Relaxed structures from a DFT study of a vacancy of O at the 180° domain wall on (10-10) in wurtzite ZnO

They can include metastable forms and reference structures, such as a clean host or a free molecule. Learned potentials proposed many of the starting structures, and made any amorphous part.

The defect with the wall at one place (O215Zn216, charge +2), relaxed in r2SCAN+rVV10:
431
Lattice="15.5852 0 0 0 12.9039 0 0.0026 1.6118 25.273" pbc="T T T"
O 2.95 2.332 0.98
Zn 4.976 2.331 0.988
O 8.144 2.331 0.982
Zn 10.169 2.331 0.996
O 13.339 2.331 0.989
Zn 15.364 2.332 0.993
O 2.95 5.557 0.979
Zn 4.976 5.557 0.987
O 8.144 5.557 0.981
Zn 10.169 5.557 0.996
O 13.338 5.558 0.991
Zn 15.363 5.557 0.997
O 2.95 8.783 0.98
Zn 4.976 8.783 0.987
O 8.144 8.783 0.982
Zn 10.169 8.783 0.996
O 13.339 8.782 0.989
Zn 15.364 8.783 0.993
O 2.95 12.008 0.98
Zn 4.976 12.008 0.988
O 8.145 12.009 0.982
Zn 10.17 12.008 0.996
O 13.339 12.008 0.989
Zn 15.364 12.008 0.992
O 0.378 0.718 1.9
Zn 2.352 0.718 1.885
O 5.573 0.718 1.897
Zn 7.547 0.718 1.888
O 10.766 0.718 1.908
Zn 12.74 0.718 1.894
O 0.378 3.944 1.904
Zn 2.352 3.945 1.886
O 5.572 3.944 1.898
Zn 7.547 3.945 1.888
O 10.766 3.944 1.908
Zn 12.739 3.944 1.896
O 0.378 7.171 1.903
Zn 2.353 7.17 1.886
O 5.573 7.17 1.898
Zn 7.548 7.17 1.889
O 10.766 7.17 1.909
Zn 12.739 7.17 1.897
O 0.378 10.396 1.903
Zn 2.352 10.395 1.886
O 5.573 10.395 1.898
Zn 7.547 10.395 1.888
O 10.767 10.396 1.908
Zn 12.74 10.395 1.895
O 2.973 0.718 3.76
Zn 4.942 0.718 3.756
O 8.167 0.718 3.764
Zn 10.135 0.718 3.769
O 13.361 0.718 3.771
Zn 15.329 0.718 3.756
O 2.973 3.945 3.761
Zn 4.941 3.946 3.758
O 8.168 3.945 3.763
Zn 10.136 3.945 3.769
O 13.362 3.945 3.772
Zn 15.33 3.946 3.762
O 2.973 7.17 3.76
Zn 4.942 7.17 3.757
O 8.169 7.17 3.763
Zn 10.137 7.17 3.771
O 13.361 7.17 3.773
Zn 15.329 7.17 3.76
O 2.973 10.394 3.761
Zn 4.942 10.394 3.758
O 8.168 10.394 3.763
Zn 10.136 10.395 3.769
O 13.362 10.394 3.771
Zn 15.33 10.393 3.761
O 0.377 2.33 4.685
Zn 2.35 2.331 4.676
O 5.571 2.332 4.684
Zn 7.543 2.332 4.68
O 10.766 2.331 4.7
Zn 12.736 2.332 4.688
O 0.377 5.559 4.691
Zn 2.35 5.558 4.68
O 5.572 5.558 4.687
Zn 7.545 5.558 4.683
O 10.767 5.556 4.702
Zn 12.737 5.557 4.693
O 0.378 8.781 4.691
Zn 2.35 8.782 4.68
O 5.572 8.781 4.688
Zn 7.545 8.782 4.683
O 10.767 8.783 4.702
Zn 12.737 8.783 4.693
O 0.377 12.009 4.685
Zn 2.35 12.008 4.676
O 5.572 12.008 4.684
Zn 7.544 12.007 4.68
O 10.766 12.009 4.7
Zn 12.736 12.007 4.688
Zn 4.944 2.333 6.534
Zn 15.333 2.33 6.531
Zn 4.946 5.563 6.539
Zn 15.336 5.567 6.539
Zn 4.946 8.777 6.539
Zn 15.336 8.772 6.539
Zn 4.944 12.006 6.534
Zn 15.333 12.01 6.53
O 2.972 2.33 6.551
O 8.166 2.334 6.554
Zn 10.136 2.334 6.553
O 13.364 2.332 6.565
O 2.973 5.56 6.554
O 8.169 5.559 6.555
Zn 10.14 5.558 6.557
O 13.366 5.556 6.569
O 2.974 8.78 6.554
O 8.169 8.781 6.555
Zn 10.14 8.781 6.557
O 13.366 8.784 6.569
O 2.972 12.009 6.551
O 8.166 12.005 6.554
Zn 10.136 12.006 6.553
O 13.364 12.008 6.565
O 0.373 0.718 7.479
Zn 2.347 0.718 7.464
O 5.565 0.718 7.47
Zn 7.536 0.718 7.458
O 10.759 0.718 7.496
Zn 12.726 0.718 7.467
O 0.383 3.943 7.466
Zn 2.358 3.945 7.467
O 5.564 3.946 7.477
Zn 7.537 3.947 7.468
O 10.766 3.942 7.499
Zn 12.733 3.945 7.481
O 0.375 7.17 7.5
Zn 2.349 7.17 7.474
O 5.568 7.17 7.489
Zn 7.541 7.17 7.476
O 10.767 7.17 7.498
Zn 12.736 7.17 7.485
O 0.383 10.396 7.466
Zn 2.358 10.395 7.467
O 5.564 10.394 7.477
Zn 7.537 10.392 7.468
O 10.766 10.397 7.499
Zn 12.733 10.395 7.481
O 2.969 0.718 9.343
Zn 4.944 0.718 9.316
O 8.147 0.718 9.338
Zn 10.112 0.718 9.339
Zn 15.304 0.718 9.305
Zn 4.937 3.96 9.323
O 8.155 3.951 9.345
Zn 10.123 3.955 9.347
Zn 15.337 3.972 9.289
Zn 4.937 7.17 9.34
O 8.165 7.17 9.349
Zn 4.937 10.379 9.323
O 8.155 10.388 9.345
Zn 10.123 10.384 9.347
Zn 15.337 10.367 9.289
O 13.343 0.718 9.359
O 2.961 3.942 9.351
O 13.37 3.93 9.367
O 2.961 7.17 9.352
Zn 10.136 7.17 9.352
O 13.37 7.169 9.361
Zn 15.34 7.17 9.353
O 2.961 10.397 9.351
O 13.37 10.41 9.367
Zn 7.533 2.336 10.242
Zn 12.669 2.326 10.242
Zn 7.533 12.003 10.242
Zn 12.669 12.013 10.242
O 0.386 2.317 10.255
Zn 2.372 2.323 10.268
O 5.559 2.333 10.254
O 10.721 2.33 10.299
O 0.367 5.543 10.299
Zn 2.345 5.558 10.27
O 5.555 5.556 10.283
Zn 7.525 5.563 10.264
O 10.765 5.555 10.288
Zn 12.729 5.557 10.267
O 0.366 8.796 10.299
Zn 2.345 8.781 10.27
O 5.555 8.783 10.283
Zn 7.525 8.776 10.264
O 10.765 8.784 10.289
Zn 12.729 8.782 10.267
O 0.386 12.022 10.256
Zn 2.372 12.016 10.268
O 5.559 12.006 10.254
O 10.721 12.009 10.299
Zn 15.211 2.676 11.935
Zn 15.212 11.663 11.935
O 2.977 2.339 12.146
O 8.099 2.317 12.141
O 13.358 2.324 12.138
Zn 5.002 2.407 12.103
O 13.373 5.542 12.142
O 2.971 5.559 12.141
O 8.162 5.56 12.132
O 2.971 8.78 12.141
O 8.162 8.779 12.132
O 13.373 8.796 12.142
Zn 5.002 11.932 12.103
O 2.977 12 12.146
O 8.099 12.022 12.141
O 13.358 12.014 12.138
Zn 10.083 2.323 12.163
Zn 4.952 5.573 12.151
Zn 10.133 5.562 12.151
Zn 15.342 5.597 12.166
Zn 15.342 8.741 12.166
Zn 4.952 8.766 12.151
Zn 10.133 8.777 12.151
Zn 10.083 12.015 12.163
Zn 12.764 7.169 13.044
Zn 7.495 13.621 13.048
Zn 12.729 13.621 13.048
O 0.374 3.946 13.085
O 10.707 3.932 13.069
Zn 2.419 3.954 13.069
O 5.546 3.965 13.083
Zn 7.581 3.962 13.059
Zn 12.71 3.96 13.057
O 0.369 7.169 13.094
Zn 2.404 7.169 13.071
O 5.544 7.169 13.08
Zn 7.572 7.169 13.055
O 10.747 7.169 13.062
O 0.374 10.393 13.085
Zn 2.419 10.384 13.069
O 5.546 10.374 13.083
Zn 7.581 10.377 13.059
O 10.707 10.406 13.069
Zn 12.71 10.379 13.057
O 5.329 13.621 13.106
O 10.727 13.621 13.064
Zn 3.021 13.621 13.167
O 2.418 3.945 15.021
O 7.625 3.941 15.015
Zn 10.765 3.945 15.042
O 12.802 3.941 15.007
Zn 5.609 3.954 15.049
O 2.42 7.169 15.026
Zn 5.596 7.169 15.044
O 7.617 7.169 15.013
Zn 10.784 7.169 15.03
O 12.813 7.169 15.002
O 2.418 10.393 15.021
Zn 5.609 10.384 15.049
O 7.625 10.397 15.015
Zn 10.765 10.393 15.042
O 12.802 10.396 15.007
O 2.416 13.621 14.986
O 7.596 13.621 14.991
Zn 10.785 13.621 15.034
O 12.826 13.621 14.997
Zn 0.406 3.968 15.058
Zn 0.399 7.169 15.063
Zn 0.406 10.369 15.058
Zn 5.61 13.621 15.088
Zn 0.554 13.621 15.424
Zn 8.22 2.327 15.928
O 10.192 2.322 15.942
Zn 13.384 2.334 15.929
O 15.381 2.348 15.95
Zn 3.028 5.565 15.946
Zn 8.215 5.561 15.936
O 10.189 5.56 15.941
Zn 13.393 5.559 15.931
Zn 3.028 8.773 15.946
Zn 8.215 8.777 15.936
O 10.189 8.778 15.941
Zn 13.393 8.778 15.931
Zn 8.22 12.01 15.928
O 10.192 12.015 15.942
Zn 13.384 12.004 15.929
O 4.996 2.336 15.951
Zn 3.048 2.375 15.966
O 4.995 5.556 15.95
O 15.373 5.557 15.953
O 4.995 8.782 15.95
O 15.373 8.781 15.953
Zn 3.048 11.962 15.966
O 4.996 12.002 15.951
O 15.381 11.989 15.95
O 2.377 2.321 17.792
Zn 5.639 2.333 17.835
O 7.6 2.325 17.789
Zn 10.821 2.331 17.82
O 12.796 2.331 17.794
Zn 0.424 5.566 17.829
O 2.391 5.552 17.8
Zn 5.628 5.557 17.826
O 7.594 5.554 17.798
Zn 10.813 5.56 17.818
O 12.783 5.558 17.794
Zn 0.424 8.771 17.829
O 2.391 8.786 17.8
Zn 5.628 8.78 17.826
O 7.594 8.784 17.798
Zn 10.813 8.778 17.818
O 12.783 8.779 17.794
O 2.377 12.016 17.792
Zn 5.639 12.005 17.835
O 7.6 12.013 17.789
Zn 10.821 12.007 17.82
O 12.796 12.006 17.794
Zn 0.411 2.364 17.878
Zn 0.411 11.973 17.879
Zn 3.018 3.945 18.742
O 4.986 3.94 18.73
Zn 8.22 3.942 18.733
O 10.191 3.942 18.729
Zn 13.39 3.952 18.742
Zn 3.018 7.169 18.739
O 4.987 7.169 18.732
Zn 8.213 7.169 18.737
O 10.184 7.169 18.733
Zn 13.401 7.169 18.739
O 15.374 7.169 18.741
Zn 3.019 10.393 18.742
O 4.986 10.397 18.73
Zn 8.22 10.396 18.733
O 10.191 10.396 18.729
Zn 13.39 10.385 18.742
O 15.366 10.373 18.75
Zn 3.022 13.621 18.746
O 4.988 13.621 18.726
Zn 8.227 13.621 18.737
O 10.197 13.621 18.731
Zn 13.398 13.621 18.74
O 15.379 13.621 18.723
O 15.366 3.964 18.75
O 2.386 3.94 20.591
Zn 5.616 3.943 20.606
O 7.586 3.941 20.586
Zn 10.805 3.944 20.608
O 12.777 3.943 20.597
Zn 0.415 3.951 20.626
Zn 0.416 7.169 20.614
O 2.387 7.169 20.591
Zn 5.613 7.168 20.606
O 7.584 7.168 20.591
Zn 10.805 7.169 20.607
O 12.777 7.169 20.594
Zn 0.415 10.386 20.626
O 2.386 10.397 20.59
Zn 5.616 10.394 20.606
O 7.586 10.397 20.586
Zn 10.805 10.394 20.608
O 12.777 10.394 20.597
Zn 0.414 13.621 20.613
O 2.385 13.621 20.59
Zn 5.617 13.621 20.605
O 7.587 13.621 20.586
Zn 10.81 13.621 20.61
O 12.783 13.621 20.594
Zn 3.019 2.329 21.525
O 4.987 2.329 21.518
Zn 8.215 2.329 21.521
O 10.183 2.329 21.524
Zn 13.405 2.331 21.528
O 15.375 2.329 21.522
Zn 3.018 5.556 21.522
O 4.986 5.554 21.52
Zn 8.213 5.555 21.52
O 10.181 5.556 21.524
Zn 13.403 5.558 21.529
O 15.372 5.56 21.533
Zn 3.018 8.781 21.522
O 4.986 8.783 21.52
Zn 8.213 8.782 21.52
O 10.181 8.782 21.524
Zn 13.403 8.779 21.529
O 15.372 8.777 21.533
Zn 3.02 12.008 21.525
O 4.987 12.009 21.518
Zn 8.215 12.008 21.521
O 10.183 12.008 21.524
Zn 13.405 12.006 21.528
O 15.375 12.008 21.522
Zn 0.408 2.329 23.402
O 2.382 2.329 23.38
Zn 5.607 2.329 23.396
O 7.581 2.329 23.38
Zn 10.8 2.33 23.402
O 12.774 2.33 23.386
Zn 0.409 5.557 23.408
O 2.383 5.555 23.38
Zn 5.607 5.555 23.397
O 7.581 5.555 23.38
Zn 10.798 5.556 23.401
O 12.773 5.556 23.388
Zn 0.409 8.78 23.408
O 2.383 8.782 23.38
Zn 5.607 8.782 23.397
O 7.581 8.782 23.38
Zn 10.798 8.781 23.401
O 12.773 8.781 23.387
Zn 0.408 12.008 23.402
O 2.382 12.008 23.38
Zn 5.608 12.008 23.396
O 7.581 12.008 23.379
Zn 10.8 12.007 23.402
O 12.774 12.008 23.386
Zn 2.981 3.943 24.293
O 5.006 3.942 24.298
Zn 8.177 3.943 24.295
O 10.202 3.942 24.306
Zn 13.367 3.943 24.301
O 15.394 3.942 24.305
Zn 2.982 7.169 24.292
O 5.006 7.169 24.298
Zn 8.176 7.169 24.293
O 10.201 7.169 24.306
Zn 13.367 7.169 24.302
O 15.394 7.169 24.31
Zn 2.981 10.395 24.293
O 5.006 10.395 24.298
Zn 8.177 10.395 24.294
O 10.202 10.395 24.306
Zn 13.367 10.394 24.3
O 15.394 10.396 24.304
Zn 2.98 13.62 24.293
O 5.005 13.62 24.298
Zn 8.177 13.621 24.295
O 10.203 13.621 24.306
Zn 13.367 13.62 24.3
O 15.393 13.62 24.303

The defect with the wall at one place (O215Zn216, charge +2), relaxed in r2SCAN+rVV10:
431
Lattice="15.5852 0 0 0 12.9039 0 0.0026 1.6118 25.273" pbc="T T T"
O 2.954 2.331 0.98
Zn 4.98 2.331 0.991
O 8.151 2.331 0.984
Zn 10.176 2.331 0.998
O 13.344 2.331 0.984
Zn 15.369 2.331 0.99
O 2.955 5.556 0.981
Zn 4.981 5.557 0.993
O 8.152 5.557 0.985
Zn 10.177 5.557 0.999
O 13.342 5.557 0.985
Zn 15.367 5.556 0.995
O 2.955 8.784 0.979
Zn 4.981 8.783 0.991
O 8.152 8.783 0.984
Zn 10.176 8.783 0.998
O 13.344 8.783 0.984
Zn 15.369 8.784 0.989
O 2.955 12.008 0.979
Zn 4.981 12.008 0.991
O 8.152 12.008 0.984
Zn 10.176 12.008 0.998
O 13.344 12.008 0.984
Zn 15.37 12.008 0.989
O 0.38 0.717 1.899
Zn 2.355 0.718 1.882
O 5.577 0.718 1.9
Zn 7.551 0.718 1.889
O 10.771 0.718 1.911
Zn 12.745 0.718 1.89
O 0.38 3.943 1.903
Zn 2.354 3.944 1.884
O 5.577 3.943 1.901
Zn 7.551 3.944 1.889
O 10.771 3.944 1.911
Zn 12.745 3.944 1.892
O 0.38 7.171 1.901
Zn 2.355 7.17 1.881
O 5.578 7.17 1.9
Zn 7.552 7.17 1.889
O 10.771 7.17 1.912
Zn 12.744 7.171 1.892
O 0.38 10.396 1.902
Zn 2.355 10.396 1.883
O 5.577 10.396 1.901
Zn 7.551 10.395 1.889
O 10.772 10.396 1.911
Zn 12.745 10.395 1.891
O 2.972 0.718 3.759
Zn 4.941 0.718 3.757
O 8.167 0.718 3.765
Zn 10.135 0.718 3.769
O 13.36 0.718 3.77
Zn 15.327 0.717 3.755
O 2.972 3.944 3.76
Zn 4.941 3.945 3.759
O 8.168 3.944 3.765
Zn 10.135 3.945 3.77
O 13.361 3.944 3.77
Zn 15.329 3.945 3.76
O 2.973 7.17 3.757
Zn 4.942 7.17 3.757
O 8.169 7.17 3.765
Zn 10.137 7.17 3.771
O 13.36 7.17 3.771
Zn 15.328 7.17 3.756
O 2.972 10.395 3.76
Zn 4.941 10.394 3.758
O 8.168 10.395 3.764
Zn 10.135 10.395 3.769
O 13.361 10.395 3.77
Zn 15.329 10.394 3.759
O 0.374 2.329 4.686
Zn 2.346 2.331 4.673
O 5.569 2.331 4.686
Zn 7.541 2.332 4.681
O 10.763 2.331 4.702
Zn 12.733 2.332 4.687
O 0.374 5.559 4.688
Zn 2.347 5.559 4.673
O 5.571 5.558 4.687
Zn 7.543 5.558 4.683
O 10.765 5.556 4.703
Zn 12.735 5.557 4.69
O 0.374 8.781 4.689
Zn 2.347 8.781 4.674
O 5.571 8.782 4.687
Zn 7.543 8.782 4.683
O 10.764 8.783 4.703
Zn 12.735 8.783 4.691
O 0.374 12.01 4.686
Zn 2.346 12.008 4.673
O 5.569 12.008 4.686
Zn 7.541 12.008 4.681
O 10.763 12.008 4.702
Zn 12.733 12.007 4.686
O 2.964 2.329 6.549
Zn 4.937 2.332 6.535
Zn 15.325 2.328 6.531
O 2.968 5.561 6.547
Zn 4.94 5.562 6.537
Zn 15.328 5.567 6.535
O 2.968 8.778 6.548
Zn 4.941 8.777 6.537
Zn 15.328 8.772 6.535
O 2.964 12.009 6.549
Zn 4.937 12.006 6.535
Zn 15.325 12.011 6.531
O 8.158 2.332 6.556
Zn 10.127 2.333 6.553
O 13.356 2.331 6.566
O 8.162 5.557 6.557
Zn 10.132 5.558 6.556
O 13.359 5.556 6.568
O 8.162 8.782 6.557
Zn 10.132 8.782 6.556
O 13.359 8.784 6.568
O 8.158 12.007 6.556
Zn 10.127 12.006 6.552
O 13.356 12.008 6.565
O 0.363 0.717 7.484
Zn 2.338 0.718 7.459
O 5.554 0.718 7.474
Zn 7.525 0.718 7.463
O 10.748 0.718 7.497
Zn 12.715 0.718 7.467
O 0.373 3.944 7.465
Zn 2.349 3.948 7.456
O 5.556 3.945 7.476
Zn 7.528 3.946 7.47
O 10.756 3.942 7.501
Zn 12.723 3.944 7.48
O 0.366 7.17 7.497
Zn 2.34 7.17 7.468
O 5.561 7.17 7.486
Zn 7.534 7.17 7.476
O 10.759 7.17 7.498
Zn 12.727 7.169 7.484
O 0.373 10.395 7.465
Zn 2.349 10.391 7.456
O 5.556 10.393 7.476
Zn 7.528 10.393 7.471
O 10.756 10.397 7.501
Zn 12.723 10.395 7.48
O 2.953 0.717 9.342
Zn 4.931 0.717 9.32
O 8.128 0.717 9.344
Zn 10.093 0.717 9.337
Zn 15.287 0.717 9.309
O 2.949 3.949 9.34
O 8.14 3.948 9.348
Zn 4.927 3.959 9.321
Zn 10.107 3.954 9.346
Zn 15.32 3.975 9.284
O 2.95 7.169 9.345
Zn 4.926 7.169 9.334
O 8.153 7.169 9.349
Zn 10.123 7.169 9.348
Zn 15.325 7.169 9.346
O 2.949 10.39 9.34
Zn 4.927 10.38 9.321
O 8.14 10.391 9.348
Zn 10.107 10.385 9.346
Zn 15.32 10.364 9.284
O 13.328 0.717 9.36
O 13.355 3.931 9.367
O 13.356 7.169 9.361
O 13.355 10.408 9.367
Zn 2.348 2.334 10.242
Zn 12.656 2.326 10.246
Zn 2.348 12.005 10.242
Zn 12.656 12.012 10.246
O 0.363 2.321 10.261
O 5.538 2.335 10.26
Zn 7.518 2.335 10.259
O 10.708 2.328 10.296
O 0.353 5.544 10.298
Zn 2.334 5.561 10.268
O 5.542 5.558 10.281
Zn 7.515 5.562 10.269
O 10.751 5.555 10.289
Zn 12.716 5.558 10.273
O 0.353 8.794 10.298
Zn 2.334 8.778 10.268
O 5.542 8.781 10.281
Zn 7.515 8.777 10.269
O 10.751 8.784 10.289
Zn 12.716 8.781 10.273
O 0.363 12.017 10.261
O 5.538 12.004 10.26
Zn 7.518 12.004 10.259
O 10.708 12.011 10.297
Zn 15.173 2.692 11.933
Zn 15.173 11.646 11.933
O 8.095 2.319 12.147
O 13.325 2.329 12.144
O 2.939 2.351 12.128
Zn 4.971 2.392 12.108
O 13.354 5.544 12.147
O 2.95 5.558 12.137
Zn 4.929 5.572 12.14
O 8.139 5.559 12.138
Zn 10.106 5.564 12.141
O 2.95 8.781 12.137
Zn 4.929 8.767 12.14
O 8.139 8.779 12.138
Zn 10.106 8.775 12.141
O 13.354 8.794 12.147
Zn 4.971 11.946 12.108
O 2.939 11.987 12.128
O 8.095 12.02 12.148
O 13.326 12.009 12.144
Zn 10.068 2.321 12.154
Zn 15.321 5.606 12.157
Zn 15.321 8.732 12.157
Zn 10.068 12.017 12.154
O 0.366 3.948 13.101
O 10.71 3.935 13.076
Zn 2.348 3.966 13.084
O 5.543 3.961 13.086
Zn 7.519 3.957 13.071
Zn 12.655 3.967 13.079
O 0.379 7.169 13.108
Zn 2.354 7.169 13.079
O 5.546 7.169 13.086
Zn 7.516 7.169 13.071
O 10.75 7.169 13.074
Zn 12.711 7.169 13.064
O 0.366 10.39 13.101
Zn 2.348 10.372 13.084
O 5.543 10.378 13.086
Zn 7.519 10.381 13.071
O 10.71 10.403 13.076
Zn 12.655 10.371 13.08
Zn 2.848 13.621 13.076
O 5.425 13.621 13.079
Zn 7.44 13.621 13.068
O 10.738 13.621 13.083
Zn 12.692 13.621 13.071
O 2.971 3.946 14.934
O 8.142 3.948 14.932
O 13.344 3.939 14.918
O 2.972 7.169 14.938
O 8.163 7.169 14.927
O 13.366 7.169 14.919
O 2.971 10.392 14.934
O 8.142 10.39 14.932
O 13.344 10.4 14.918
O 8.105 13.621 14.918
Zn 10.081 13.621 14.949
O 13.346 13.621 14.935
Zn 4.955 3.96 14.969
Zn 10.11 3.955 14.962
Zn 15.307 3.962 14.979
Zn 4.95 7.169 14.966
Zn 10.135 7.169 14.953
Zn 15.337 7.169 14.986
Zn 4.955 10.379 14.969
Zn 10.11 10.383 14.962
Zn 15.307 10.377 14.98
O 2.965 13.621 14.967
Zn 4.995 13.621 15.033
Zn 15.18 13.621 15.448
Zn 12.691 2.359 15.837
Zn 12.762 5.566 15.848
Zn 12.762 8.772 15.848
Zn 12.691 11.979 15.837
O 5.538 2.348 15.885
Zn 7.576 2.341 15.864
O 10.695 2.325 15.861
O 0.375 2.357 15.878
Zn 2.415 2.354 15.879
O 0.358 5.551 15.871
Zn 2.389 5.562 15.865
O 5.545 5.562 15.877
Zn 7.572 5.566 15.859
O 10.742 5.555 15.857
O 0.358 8.787 15.871
Zn 2.389 8.776 15.865
O 5.545 8.776 15.877
Zn 7.572 8.772 15.859
O 10.742 8.783 15.857
O 0.375 11.982 15.878
Zn 2.415 11.985 15.879
O 5.538 11.99 15.885
Zn 7.576 11.997 15.864
O 10.695 12.013 15.861
O 2.445 2.333 17.821
O 7.632 2.331 17.813
Zn 10.774 2.329 17.841
O 12.81 2.327 17.785
Zn 0.403 5.563 17.846
O 2.425 5.555 17.814
Zn 5.604 5.561 17.847
O 7.626 5.557 17.811
Zn 10.789 5.558 17.831
O 12.818 5.555 17.797
Zn 0.403 8.774 17.846
O 2.425 8.783 17.814
Zn 5.604 8.776 17.847
O 7.626 8.78 17.811
Zn 10.789 8.779 17.831
O 12.818 8.782 17.797
O 2.445 12.005 17.821
O 7.632 12.007 17.813
Zn 10.774 12.008 17.841
O 12.81 12.011 17.785
Zn 5.613 2.339 17.861
Zn 0.448 2.364 17.899
Zn 0.448 11.974 17.899
Zn 5.613 11.999 17.861
O 5.008 3.949 18.75
Zn 8.224 3.949 18.733
O 10.199 3.946 18.736
Zn 13.403 3.94 18.719
Zn 3.042 3.958 18.745
O 15.381 3.956 18.749
Zn 3.028 7.169 18.735
O 4.998 7.169 18.747
Zn 8.225 7.169 18.732
O 10.199 7.169 18.735
Zn 13.409 7.169 18.724
O 15.384 7.169 18.742
Zn 3.043 10.38 18.744
O 5.008 10.389 18.749
Zn 8.224 10.389 18.733
O 10.199 10.391 18.736
Zn 13.404 10.398 18.719
O 15.381 10.382 18.748
Zn 3.05 13.621 18.743
O 5.015 13.621 18.742
Zn 8.222 13.621 18.736
O 10.196 13.621 18.742
Zn 13.405 13.621 18.716
O 15.39 13.621 18.702
O 2.402 3.943 20.596
Zn 5.639 3.945 20.626
O 7.606 3.942 20.596
Zn 10.827 3.945 20.614
O 12.796 3.942 20.584
Zn 0.434 3.952 20.628
Zn 0.434 7.169 20.618
O 2.402 7.169 20.594
Zn 5.635 7.169 20.62
O 7.603 7.169 20.595
Zn 10.826 7.169 20.612
O 12.795 7.169 20.587
Zn 0.434 10.385 20.628
O 2.402 10.394 20.596
Zn 5.639 10.393 20.626
O 7.606 10.395 20.596
Zn 10.827 10.393 20.614
O 12.796 10.396 20.584
Zn 0.429 13.621 20.604
O 2.398 13.621 20.588
Zn 5.64 13.621 20.624
O 7.606 13.621 20.598
Zn 10.831 13.621 20.617
O 12.803 13.621 20.579
Zn 3.031 2.329 21.522
O 4.999 2.329 21.525
Zn 8.234 2.331 21.525
O 10.202 2.33 21.525
Zn 13.42 2.331 21.518
O 15.39 2.327 21.515
Zn 3.033 5.558 21.525
O 5.001 5.557 21.529
Zn 8.231 5.557 21.524
O 10.199 5.556 21.526
Zn 13.417 5.556 21.519
O 15.386 5.56 21.53
Zn 3.033 8.78 21.525
O 5.001 8.781 21.529
Zn 8.231 8.78 21.524
O 10.199 8.781 21.526
Zn 13.417 8.781 21.518
O 15.386 8.778 21.531
Zn 3.031 12.009 21.522
O 4.999 12.008 21.525
Zn 8.234 12.007 21.525
O 10.203 12.007 21.525
Zn 13.419 12.007 21.518
O 15.389 12.011 21.515
Zn 0.419 2.328 23.398
O 2.393 2.329 23.379
Zn 5.62 2.33 23.403
O 7.594 2.33 23.383
Zn 10.814 2.33 23.405
O 12.788 2.329 23.377
Zn 0.421 5.557 23.407
O 2.394 5.556 23.382
Zn 5.621 5.556 23.406
O 7.594 5.556 23.384
Zn 10.813 5.556 23.405
O 12.787 5.556 23.38
Zn 0.421 8.78 23.407
O 2.394 8.782 23.382
Zn 5.621 8.781 23.406
O 7.594 8.782 23.383
Zn 10.813 8.781 23.404
O 12.787 8.782 23.38
Zn 0.419 12.009 23.397
O 2.393 12.009 23.378
Zn 5.62 12.008 23.403
O 7.594 12.008 23.382
Zn 10.814 12.007 23.405
O 12.788 12.008 23.377
Zn 2.991 3.942 24.292
O 5.016 3.942 24.303
Zn 8.188 3.943 24.297
O 10.215 3.943 24.308
Zn 13.378 3.943 24.294
O 15.404 3.94 24.302
Zn 2.992 7.169 24.293
O 5.016 7.169 24.305
Zn 8.189 7.169 24.297
O 10.215 7.169 24.309
Zn 13.378 7.169 24.296
O 15.403 7.169 24.308
Zn 2.991 10.396 24.291
O 5.016 10.396 24.302
Zn 8.189 10.395 24.296
O 10.215 10.395 24.308
Zn 13.378 10.395 24.294
O 15.404 10.398 24.301
Zn 2.99 13.621 24.292
O 5.016 13.62 24.302
Zn 8.189 13.621 24.296
O 10.215 13.621 24.308
Zn 13.378 13.621 24.295
O 15.404 13.62 24.3
